Relaxed point defects in ZrO2 (Pca21)

Each is one defect in a periodic cell, named by the atoms that it adds and removes. Nearby atoms may have rearranged, and its site needn't be the most stable one. Unless it was free, the lattice is the bulk crystal's, which may come from another functional.

Y in place of one Zr atom (O128YZr63, charge -1), relaxed in r2SCAN:
192
Lattice="0 10.1458 10.1966 0 10.1458 -10.1966 -10.5737 10.1458 0" pbc="T T T"
O -1.294 10.264 -8.863
O -3.868 15.038 -8.911
O -6.502 15.403 -8.92
O -9.123 20.065 -8.869
O -1.91 13.003 -8.405
O -7.209 18.085 -8.368
Zr -2.803 11.315 -7.66
Zr -5.445 14.033 -7.656
Zr -8.092 16.404 -7.652
Zr -0.166 8.958 -7.642
O -4.072 15.032 -6.367
O -6.711 15.404 -6.371
O -1.425 10.34 -6.344
O -9.362 20.098 -6.343
O -0.713 7.953 -5.811
O -3.346 12.338 -5.822
O -5.99 13.026 -5.832
O -0.706 13.044 -5.794
O -8.637 17.408 -5.82
O -3.356 17.411 -5.825
O -5.998 18.1 -5.818
O -8.607 22.457 -5.75
Zr -2.48 8.964 -5.097
Zr -5.121 11.332 -5.106
Zr -7.765 14.034 -5.104
Zr -2.482 14.033 -5.096
Zr -10.409 16.399 -5.104
Zr -5.125 16.405 -5.102
Zr -7.775 19.109 -5.096
Zr -10.409 21.481 -5.096
O -1.226 5.267 -3.831
O -3.857 9.964 -3.819
O -6.498 10.328 -3.825
O -1.213 10.337 -3.808
O -9.136 15.044 -3.829
O -3.859 15.035 -3.819
O -6.5 15.411 -3.82
O -1.214 15.405 -3.817
O -9.147 20.104 -3.806
O -3.861 20.102 -3.818
O -6.505 20.483 -3.816
O -9.146 25.182 -3.811
O -1.938 7.969 -3.263
O -4.572 12.339 -3.278
O -7.201 13.025 -3.298
O -1.94 13.035 -3.263
O -9.871 17.414 -3.276
O -4.581 17.412 -3.273
O -7.227 18.107 -3.269
O -1.93 18.086 -3.293
O -9.873 22.48 -3.251
O -7.225 23.185 -3.254
Zr -0.175 3.897 -2.555
Zr -2.814 6.27 -2.562
Zr -8.094 11.328 -2.554
Zr -5.446 14.034 -2.553
Zr -8.097 16.404 -2.553
Zr -2.803 16.405 -2.555
Zr -8.095 21.48 -2.55
Zr -5.449 8.969 -2.55
Zr -0.158 8.967 -2.546
Zr -2.801 11.332 -2.55
Zr -0.162 14.038 -2.547
Zr -5.453 19.109 -2.549
O -1.436 5.345 -1.28
O -4.064 9.963 -1.272
O -1.426 10.342 -1.266
O -6.687 10.353 -1.27
O -4.066 15.032 -1.273
O -9.361 15.062 -1.282
O -6.712 15.412 -1.275
O -1.428 15.407 -1.271
O -9.359 20.113 -1.267
O -4.1 20.11 -1.267
O -1.488 20.413 -1.308
O -6.725 20.48 -1.268
O -9.359 25.174 -1.267
O -0.761 3.004 -0.79
O -8.584 12.389 -0.793
O -3.365 7.28 -0.728
O -6.001 7.959 -0.732
O -0.701 7.982 -0.707
O -3.343 12.332 -0.721
O -0.706 13.032 -0.72
O -5.96 13.051 -0.717
O -8.645 17.422 -0.729
O -3.359 17.402 -0.731
O -5.999 18.101 -0.72
O -0.703 18.093 -0.717
O -8.637 22.482 -0.716
O -3.358 22.482 -0.727
O -5.995 23.179 -0.724
O -8.625 27.527 -0.693
Zr -2.476 3.909 -0.026
Zr -5.129 6.267 -0.002
Zr -7.777 8.977 -0.008
Zr -2.483 8.967 -0.004
Y -10.444 11.35 0.017
Zr -5.127 11.335 -0.004
Zr -7.766 14.037 -0.012
Zr -2.481 14.033 -0.006
Zr -10.419 16.407 -0.01
Zr -5.128 16.399 -0.005
Zr -7.774 19.11 -0.005
Zr -2.494 19.098 0.005
Zr -10.414 21.479 -0.003
Zr -5.131 21.479 -0.004
Zr -7.768 24.183 -0.004
Zr -10.412 26.55 0.006
O -1.23 5.267 1.275
O -3.861 9.96 1.279
O -6.499 10.33 1.279
O -1.217 10.336 1.28
O -9.153 15.031 1.274
O -3.864 15.025 1.275
O -6.503 15.416 1.285
O -1.216 15.388 1.275
O -9.152 20.104 1.276
O -3.891 20.091 1.277
O -6.514 20.481 1.28
O -9.143 25.169 1.283
O -4.576 7.267 1.823
O -1.939 7.958 1.826
O -4.576 12.334 1.832
O -7.21 13.023 1.815
O -1.937 13.023 1.824
O -9.868 17.407 1.829
O -4.582 17.406 1.825
O -7.229 18.103 1.827
O -1.93 18.051 1.821
O -9.865 22.479 1.824
O -4.572 22.48 1.825
O -7.217 23.172 1.821
O -9.871 27.537 1.842
O -9.825 12.359 1.975
Zr -2.807 6.258 2.543
Zr -5.455 8.961 2.544
Zr -0.163 8.961 2.541
Zr -2.807 11.328 2.545
Zr -5.456 14.031 2.541
Zr -0.161 14.032 2.544
Zr -8.096 16.4 2.544
Zr -2.809 16.39 2.546
Zr -5.456 19.105 2.543
Zr -8.093 21.476 2.542
Zr -0.169 3.897 2.559
Zr -8.095 11.327 2.564
O -1.434 5.265 3.833
O -4.072 9.956 3.829
O -6.708 10.325 3.837
O -1.428 10.328 3.825
O -9.353 15.032 3.837
O -4.077 15.027 3.829
O -6.717 15.404 3.829
O -1.427 15.403 3.823
O -9.358 20.107 3.815
O -4.07 20.101 3.826
O -6.715 20.48 3.827
O -9.36 25.175 3.827
O -0.707 7.954 4.368
O -3.355 12.332 4.372
O -5.995 13.028 4.374
O -0.712 13.027 4.365
O -8.64 17.41 4.376
O -3.352 17.406 4.38
O -5.998 18.099 4.371
O -8.638 22.486 4.363
Zr -2.479 8.959 5.096
Zr -5.126 11.328 5.095
Zr -7.767 14.035 5.108
Zr -2.484 14.032 5.091
Zr -10.412 16.407 5.102
Zr -5.129 16.403 5.091
Zr -7.771 19.11 5.093
Zr -10.412 21.476 5.09
O -9.153 20.116 6.348
O -1.214 10.333 6.368
O -3.866 15.033 6.375
O -6.503 15.41 6.379
O -4.59 12.337 6.921
O -1.946 13.024 6.897
O -9.864 17.409 6.93
O -4.587 17.418 6.915
O -7.228 18.107 6.925
O -9.867 22.489 6.91
Zr -2.809 11.327 7.643
Zr -5.449 14.038 7.644
Zr -0.157 8.971 7.653
Zr -8.092 16.411 7.657
O -4.071 15.041 8.924
O -6.71 15.407 8.928
O -9.283 20.033 8.881

Y in place of one Zr atom (O128YZr63, charge +1), relaxed in r2SCAN:
192
Lattice="0 10.1458 10.1966 0 10.1458 -10.1966 -10.5737 10.1458 0" pbc="T T T"
O -3.881 15.066 -8.883
O -6.496 15.403 -8.913
O -1.33 10.185 -8.785
O -9.114 20.038 -8.846
O -1.812 12.923 -8.553
O -7.195 18.077 -8.396
Zr -8.082 16.401 -7.66
Zr -0.165 8.9 -7.581
Zr -2.802 11.305 -7.643
Zr -5.457 14.04 -7.64
O -4.078 15.047 -6.361
O -6.716 15.403 -6.364
O -1.437 10.336 -6.31
O -9.361 20.105 -6.332
O -3.362 12.356 -5.857
O -0.728 7.956 -5.789
O -5.995 13.025 -5.838
O -0.731 13.032 -5.83
O -8.64 17.43 -5.84
O -3.351 17.418 -5.805
O -6.002 18.104 -5.822
O -8.606 22.466 -5.739
Zr -2.498 8.961 -5.071
Zr -5.119 11.337 -5.109
Zr -7.761 14.016 -5.122
Zr -2.493 14.039 -5.093
Zr -10.392 16.415 -5.135
Zr -5.134 16.415 -5.094
Zr -7.772 19.13 -5.095
Zr -10.418 21.483 -5.091
O -9.126 15.067 -3.863
O -1.21 5.319 -3.83
O -3.874 9.975 -3.815
O -6.521 10.341 -3.834
O -1.219 10.337 -3.792
O -3.873 15.035 -3.817
O -6.509 15.41 -3.816
O -1.224 15.403 -3.82
O -9.149 20.115 -3.804
O -3.854 20.107 -3.819
O -6.496 20.509 -3.818
O -9.147 25.189 -3.814
O -4.58 12.348 -3.289
O -7.217 13.021 -3.297
O -1.947 13.03 -3.274
O -9.847 17.431 -3.302
O -4.585 17.418 -3.263
O -1.927 18.093 -3.28
O -7.21 18.152 -3.266
O -9.875 22.493 -3.257
O -1.949 7.961 -3.246
O -7.212 23.197 -3.246
Zr -0.05 3.961 -2.696
Zr -5.451 8.967 -2.563
Zr -0.161 8.966 -2.553
Zr -8.101 11.279 -2.644
Zr -5.46 14.036 -2.563
Zr -2.809 16.399 -2.567
Zr -8.074 16.459 -2.566
Zr -8.096 21.49 -2.555
Zr -2.789 6.251 -2.521
Zr -2.809 11.338 -2.538
Zr -0.167 14.041 -2.546
Zr -5.438 19.137 -2.549
O -1.4 5.039 -1.264
O -4.086 9.959 -1.266
O -1.441 10.324 -1.255
O -6.731 10.396 -1.273
O -4.076 15.016 -1.266
O -9.3 15.173 -1.336
O -1.433 15.417 -1.269
O -6.667 15.473 -1.272
O -9.37 20.118 -1.269
O -4.079 20.144 -1.265
O -1.485 20.423 -1.279
O -6.714 20.504 -1.274
O -9.365 25.179 -1.269
O -0.736 7.902 -0.756
O -8.947 12.616 -0.839
O -6.139 13.007 -0.752
O -10.382 13.054 -0.847
O -3.333 7.236 -0.695
O -5.992 7.989 -0.74
O -3.406 12.356 -0.731
O -0.734 13.022 -0.734
O -3.349 17.4 -0.741
O -8.632 17.459 -0.717
O -5.977 18.137 -0.708
O -0.691 18.121 -0.693
O -8.635 22.49 -0.717
O -3.211 22.516 -0.746
O -5.952 23.19 -0.716
O -8.634 27.547 -0.703
Zr -5.16 6.301 0.009
Zr -7.774 8.977 -0.011
Zr -2.494 8.968 0.001
Zr -5.145 11.336 0
Zr -2.487 14.04 -0.004
Zr -7.707 14.196 0.022
Zr -10.406 16.405 -0.004
Zr -5.1 16.434 -0.012
Zr -7.762 19.137 -0.009
Zr -2.508 19.077 0.021
Zr -10.417 21.483 -0.006
Zr -5.109 21.487 -0.004
Zr -7.763 24.184 -0.007
Zr -10.417 26.544 0.007
Zr -2.604 3.965 0.081
Y -10.502 11.165 0.164
O -1.248 5.266 1.278
O -3.868 9.971 1.273
O -6.508 10.336 1.28
O -1.218 10.33 1.274
O -9.159 15.041 1.275
O -3.877 15.025 1.285
O -6.515 15.447 1.281
O -1.216 15.374 1.273
O -9.148 20.109 1.268
O -3.888 20.108 1.285
O -6.488 20.506 1.271
O -9.136 25.168 1.271
O -4.57 7.284 1.83
O -1.936 7.974 1.826
O -4.587 12.341 1.827
O -7.217 13.042 1.779
O -1.937 13.017 1.819
O -9.872 17.408 1.818
O -4.577 17.415 1.819
O -1.927 18.007 1.821
O -7.233 18.129 1.848
O -9.864 22.478 1.819
O -4.506 22.539 1.778
O -7.202 23.172 1.818
O -9.874 27.515 1.857
O -9.816 12.333 2.006
Zr -0.158 8.97 2.537
Zr -2.807 11.331 2.543
Zr -0.156 14.03 2.54
Zr -5.45 19.11 2.539
Zr -8.086 21.474 2.526
Zr -0.157 3.89 2.56
Zr -2.799 6.301 2.579
Zr -5.457 8.972 2.551
Zr -8.083 11.35 2.588
Zr -5.454 14.034 2.558
Zr -8.1 16.429 2.569
Zr -2.813 16.372 2.56
O -1.435 5.253 3.83
O -4.064 9.963 3.828
O -6.702 10.331 3.84
O -1.42 10.336 3.821
O -9.358 15.035 3.835
O -6.714 15.41 3.829
O -1.423 15.397 3.83
O -9.344 20.097 3.806
O -4.068 20.109 3.829
O -6.703 20.482 3.819
O -9.349 25.173 3.815
O -4.074 15.015 3.855
O -8.63 22.479 4.331
O -0.711 7.949 4.36
O -3.336 12.338 4.384
O -5.998 13.024 4.364
O -0.702 13.041 4.376
O -8.646 17.407 4.378
O -3.354 17.408 4.382
O -5.99 18.1 4.379
Zr -2.469 8.971 5.101
Zr -5.114 11.334 5.097
Zr -7.764 14.045 5.115
Zr -2.473 14.031 5.113
Zr -10.422 16.403 5.107
Zr -5.114 16.406 5.107
Zr -7.758 19.1 5.069
Zr -10.408 21.472 5.058
O -9.151 20.099 6.333
O -1.199 10.337 6.375
O -3.836 15.038 6.408
O -6.493 15.416 6.384
O -9.801 22.507 6.814
O -4.545 12.359 6.919
O -1.844 13.03 6.945
O -9.87 17.414 6.933
O -4.558 17.415 6.942
O -7.22 18.111 6.92
Zr -2.781 11.335 7.625
Zr -5.442 14.045 7.649
Zr -0.16 8.966 7.663
Zr -8.099 16.413 7.654
O -6.722 15.42 8.934
O -9.28 20.098 8.88
O -4.103 15.064 8.957

Sc in place of one Zr atom (O128ScZr63, charge -1), relaxed in r2SCAN:
192
Lattice="0 10.1458 10.1966 0 10.1458 -10.1966 -10.5737 10.1458 0" pbc="T T T"
O -1.241 10.333 -8.921
O -3.863 15.035 -8.916
O -6.503 15.404 -8.92
O -9.147 20.09 -8.904
O -1.945 13.041 -8.355
O -7.222 18.096 -8.368
Zr -0.167 8.983 -7.674
Zr -2.796 11.322 -7.667
Zr -5.447 14.034 -7.654
Zr -8.095 16.407 -7.647
O -1.425 10.338 -6.366
O -4.074 15.032 -6.369
O -6.716 15.404 -6.368
O -9.363 20.104 -6.362
O -0.711 7.954 -5.824
O -3.349 12.337 -5.821
O -5.993 13.025 -5.825
O -0.706 13.034 -5.807
O -8.638 17.407 -5.817
O -3.355 17.409 -5.826
O -5.999 18.1 -5.825
O -8.633 22.478 -5.804
Zr -2.476 8.961 -5.105
Zr -5.121 11.328 -5.104
Zr -7.77 14.034 -5.097
Zr -2.483 14.033 -5.101
Zr -10.417 16.404 -5.096
Zr -5.126 16.403 -5.103
Zr -7.772 19.109 -5.104
Zr -10.41 21.478 -5.1
O -1.217 5.252 -3.815
O -3.855 9.959 -3.821
O -6.498 10.327 -3.823
O -1.214 10.333 -3.819
O -9.139 15.037 -3.817
O -3.858 15.035 -3.82
O -6.499 15.407 -3.819
O -1.213 15.404 -3.815
O -9.146 20.105 -3.816
O -3.86 20.104 -3.82
O -6.505 20.479 -3.82
O -9.147 25.179 -3.815
O -1.933 7.954 -3.276
O -4.574 12.337 -3.277
O -7.215 13.027 -3.28
O -1.936 13.028 -3.271
O -9.867 17.414 -3.274
O -4.581 17.412 -3.276
O -7.225 18.101 -3.275
O -1.935 18.095 -3.284
O -9.868 22.482 -3.267
O -7.226 23.174 -3.27
Zr -2.806 6.255 -2.555
Zr -5.45 8.962 -2.552
Zr -0.162 8.963 -2.552
Zr -2.805 11.33 -2.555
Zr -5.451 14.034 -2.554
Zr -0.164 14.036 -2.551
Zr -8.093 16.402 -2.553
Zr -2.805 16.409 -2.55
Zr -5.453 19.108 -2.554
Zr -8.095 21.477 -2.552
Zr -0.17 3.865 -2.524
Zr -8.11 11.33 -2.535
O -1.433 5.28 -1.267
O -4.069 9.96 -1.274
O -6.701 10.339 -1.272
O -1.43 10.333 -1.271
O -9.363 15.048 -1.27
O -4.074 15.032 -1.269
O -6.718 15.403 -1.273
O -1.431 15.402 -1.269
O -9.363 20.108 -1.27
O -4.09 20.107 -1.272
O -6.723 20.478 -1.271
O -9.361 25.175 -1.268
O -8.637 12.357 -0.753
O -0.732 2.891 -0.735
O -3.356 7.269 -0.729
O -5.999 7.955 -0.729
O -0.711 7.961 -0.724
O -3.35 12.336 -0.728
O -5.984 13.032 -0.724
O -0.711 13.027 -0.724
O -8.643 17.417 -0.728
O -3.359 17.41 -0.728
O -6.001 18.099 -0.726
O -0.71 18.087 -0.724
O -8.642 22.483 -0.724
O -3.366 22.477 -0.723
O -6.003 23.174 -0.728
O -8.635 27.543 -0.716
Zr -2.461 3.874 -0.007
Zr -5.127 6.259 -0.005
Zr -7.789 8.979 -0.01
Zr -2.484 8.962 -0.005
Sc -10.399 11.339 0.021
Zr -5.127 11.33 -0.006
Zr -7.78 14.02 -0.007
Zr -2.484 14.034 -0.004
Zr -10.416 16.404 -0.003
Zr -5.126 16.402 -0.004
Zr -7.773 19.108 -0.004
Zr -2.475 19.122 -0.008
Zr -10.415 21.477 -0.005
Zr -5.131 21.477 -0.005
Zr -7.77 24.182 -0.004
Zr -10.411 26.55 0.003
O -1.213 5.263 1.28
O -3.863 9.958 1.277
O -6.505 10.334 1.274
O -1.219 10.332 1.276
O -9.144 15.038 1.278
O -3.858 15.032 1.278
O -6.499 15.41 1.283
O -1.218 15.401 1.281
O -9.15 20.106 1.276
O -3.875 20.1 1.274
O -6.509 20.477 1.278
O -9.144 25.174 1.284
O -4.579 7.266 1.823
O -1.937 7.953 1.819
O -4.578 12.338 1.822
O -7.215 13.027 1.822
O -1.937 13.024 1.821
O -9.864 17.414 1.823
O -4.582 17.406 1.828
O -7.224 18.102 1.822
O -1.935 18.094 1.823
O -9.867 22.482 1.821
O -4.582 22.479 1.823
O -7.221 23.172 1.819
O -9.87 27.551 1.829
O -9.853 12.346 1.865
Zr -0.157 3.878 2.546
Zr -2.805 6.251 2.542
Zr -5.457 8.962 2.542
Zr -0.166 8.961 2.543
Zr -8.113 11.331 2.536
Zr -2.81 11.329 2.544
Zr -5.452 14.036 2.544
Zr -0.163 14.034 2.546
Zr -8.092 16.402 2.545
Zr -2.805 16.405 2.546
Zr -5.449 19.107 2.544
Zr -8.093 21.476 2.541
O -1.434 5.264 3.835
O -4.076 9.96 3.826
O -6.717 10.33 3.827
O -1.433 10.329 3.822
O -9.357 15.035 3.832
O -4.075 15.033 3.828
O -6.718 15.406 3.829
O -1.43 15.404 3.829
O -9.359 20.105 3.82
O -4.068 20.102 3.825
O -6.714 20.479 3.825
O -9.366 25.178 3.832
O -0.709 7.954 4.366
O -3.356 12.336 4.368
O -5.996 13.032 4.376
O -0.715 13.024 4.363
O -8.64 17.412 4.373
O -3.353 17.41 4.374
O -5.995 18.1 4.372
O -8.638 22.486 4.36
Zr -2.482 8.959 5.096
Zr -5.128 11.33 5.094
Zr -7.77 14.035 5.099
Zr -2.483 14.033 5.094
Zr -10.413 16.406 5.1
Zr -5.127 16.403 5.095
Zr -7.768 19.111 5.094
Zr -10.412 21.475 5.088
O -1.213 10.333 6.365
O -3.86 15.033 6.375
O -6.501 15.406 6.378
O -9.148 20.11 6.364
O -4.587 12.338 6.92
O -1.945 13.023 6.912
O -9.864 17.412 6.926
O -4.579 17.41 6.92
O -7.222 18.1 6.919
O -9.864 22.488 6.895
Zr -5.448 14.034 7.644
Zr -8.096 16.407 7.649
Zr -0.154 8.984 7.663
Zr -2.798 11.322 7.651
O -1.454 10.296 8.899
O -4.073 15.034 8.922
O -6.716 15.404 8.927
O -9.331 20.082 8.916

Sc in place of one Zr atom (O128ScZr63, charge +1), relaxed in r2SCAN:
192
Lattice="0 10.1458 10.1966 0 10.1458 -10.1966 -10.5737 10.1458 0" pbc="T T T"
O -1.253 10.256 -8.858
O -3.885 15.069 -8.884
O -6.5 15.402 -8.913
O -9.138 20.044 -8.89
O -1.873 12.984 -8.474
O -7.205 18.084 -8.395
Zr -2.787 11.315 -7.653
Zr -8.086 16.401 -7.658
Zr -0.163 8.922 -7.613
Zr -5.461 14.036 -7.638
O -4.079 15.044 -6.36
O -6.72 15.399 -6.363
O -9.357 20.104 -6.354
O -1.432 10.328 -6.342
O -3.36 12.349 -5.854
O -0.719 7.956 -5.803
O -5.998 13.023 -5.834
O -0.724 13.021 -5.835
O -8.637 17.422 -5.835
O -3.348 17.415 -5.803
O -5.998 18.102 -5.827
O -8.627 22.48 -5.794
Zr -2.491 8.958 -5.086
Zr -5.116 11.332 -5.114
Zr -7.766 14.014 -5.117
Zr -2.49 14.037 -5.1
Zr -10.397 16.416 -5.128
Zr -5.132 16.41 -5.093
Zr -7.765 19.125 -5.105
Zr -10.414 21.475 -5.1
O -1.2 5.299 -3.822
O -3.869 9.967 -3.821
O -6.518 10.338 -3.837
O -1.218 10.33 -3.808
O -3.867 15.032 -3.816
O -9.128 15.057 -3.848
O -6.505 15.402 -3.816
O -1.221 15.401 -3.82
O -9.144 20.11 -3.817
O -3.847 20.108 -3.819
O -6.491 20.497 -3.823
O -9.145 25.182 -3.82
O -1.943 7.95 -3.26
O -4.58 12.342 -3.289
O -7.219 13.018 -3.287
O -1.941 13.023 -3.281
O -9.847 17.422 -3.292
O -4.58 17.414 -3.265
O -7.207 18.133 -3.271
O -1.926 18.101 -3.27
O -9.866 22.487 -3.272
O -7.208 23.182 -3.263
Zr -0.052 3.932 -2.672
Zr -5.447 8.961 -2.569
Zr -0.162 8.96 -2.559
Zr -8.1 11.279 -2.634
Zr -5.458 14.032 -2.562
Zr -0.165 14.033 -2.552
Zr -8.074 16.447 -2.561
Zr -2.804 16.403 -2.561
Zr -5.433 19.13 -2.552
Zr -8.091 21.481 -2.557
Zr -2.783 6.242 -2.521
Zr -2.809 11.333 -2.547
O -1.397 5.026 -1.257
O -4.083 9.953 -1.27
O -1.438 10.316 -1.264
O -6.731 10.378 -1.28
O -4.076 15.018 -1.264
O -9.31 15.11 -1.311
O -1.431 15.409 -1.27
O -6.674 15.457 -1.271
O -9.365 20.106 -1.274
O -4.056 20.137 -1.268
O -6.707 20.495 -1.276
O -9.363 25.173 -1.273
O -0.735 7.892 -0.763
O -8.962 12.539 -0.793
O -10.419 12.876 -0.843
O -6.145 12.991 -0.752
O -3.33 7.23 -0.698
O -5.988 7.982 -0.742
O -3.405 12.355 -0.739
O -0.732 13.014 -0.739
O -8.629 17.432 -0.717
O -3.343 17.408 -0.734
O -5.977 18.13 -0.715
O -0.691 18.108 -0.705
O -8.634 22.483 -0.725
O -3.212 22.51 -0.731
O -5.954 23.181 -0.721
O -8.633 27.545 -0.716
Zr -5.158 6.294 0.009
Zr -7.771 8.967 -0.02
Zr -2.492 8.962 -0.002
Zr -5.142 11.329 -0.006
Zr -2.486 14.037 -0.004
Zr -7.719 14.172 0.021
Zr -10.408 16.394 -0.002
Zr -5.096 16.431 -0.011
Zr -7.758 19.123 -0.009
Zr -2.476 19.103 0.005
Zr -10.413 21.476 -0.01
Zr -5.101 21.483 -0.004
Zr -7.763 24.18 -0.009
Zr -10.412 26.539 0.001
Zr -2.602 3.957 0.091
Sc -10.425 11.08 0.15
O -1.236 5.263 1.279
O -3.868 9.969 1.27
O -6.517 10.336 1.271
O -1.216 10.325 1.269
O -9.158 15.033 1.279
O -3.869 15.029 1.286
O -6.514 15.433 1.274
O -1.216 15.386 1.275
O -9.143 20.105 1.266
O -3.859 20.111 1.283
O -6.48 20.494 1.266
O -9.138 25.166 1.271
O -4.572 7.285 1.83
O -1.934 7.968 1.823
O -4.588 12.341 1.819
O -7.227 13.041 1.791
O -1.935 13.018 1.815
O -9.869 17.407 1.812
O -4.575 17.411 1.823
O -7.227 18.121 1.843
O -1.931 18.058 1.827
O -9.864 22.476 1.814
O -4.523 22.529 1.783
O -7.205 23.168 1.813
O -9.873 27.521 1.847
O -9.858 12.293 1.899
Zr -0.149 3.859 2.545
Zr -5.459 8.974 2.547
Zr -0.157 8.965 2.537
Zr -2.806 11.33 2.541
Zr -0.156 14.029 2.539
Zr -5.441 19.109 2.539
Zr -8.083 21.471 2.524
Zr -2.795 6.295 2.581
Zr -8.105 11.345 2.556
Zr -5.45 14.034 2.556
Zr -8.1 16.422 2.564
Zr -2.805 16.387 2.554
O -1.432 5.248 3.83
O -4.064 9.964 3.827
O -6.708 10.336 3.828
O -1.42 10.333 3.819
O -9.359 15.032 3.829
O -4.069 15.021 3.848
O -6.713 15.409 3.826
O -1.424 15.398 3.831
O -9.343 20.093 3.808
O -4.064 20.108 3.825
O -6.702 20.477 3.814
O -9.353 25.173 3.82
O -8.629 22.477 4.323
O -0.711 7.945 4.358
O -3.336 12.34 4.377
O -5.993 13.027 4.368
O -0.702 13.035 4.37
O -8.644 17.405 4.373
O -3.352 17.407 4.377
O -5.986 18.098 4.378
Zr -2.468 8.969 5.102
Zr -5.112 11.335 5.097
Zr -7.765 14.04 5.102
Zr -2.468 14.03 5.11
Zr -10.42 16.397 5.1
Zr -5.112 16.403 5.106
Zr -7.755 19.096 5.068
Zr -10.404 21.47 5.057
O -9.145 20.094 6.344
O -1.193 10.334 6.375
O -3.831 15.034 6.405
O -6.492 15.409 6.379
O -9.788 22.507 6.802
O -4.536 12.354 6.923
O -1.84 13.021 6.949
O -9.866 17.412 6.928
O -4.554 17.407 6.94
O -7.214 18.104 6.916
Zr -2.761 11.328 7.638
Zr -5.44 14.038 7.645
Zr -8.098 16.406 7.645
Zr -0.15 8.971 7.665
O -1.423 10.317 8.94
O -6.722 15.412 8.93
O -9.299 20.11 8.904
O -4.1 15.056 8.956
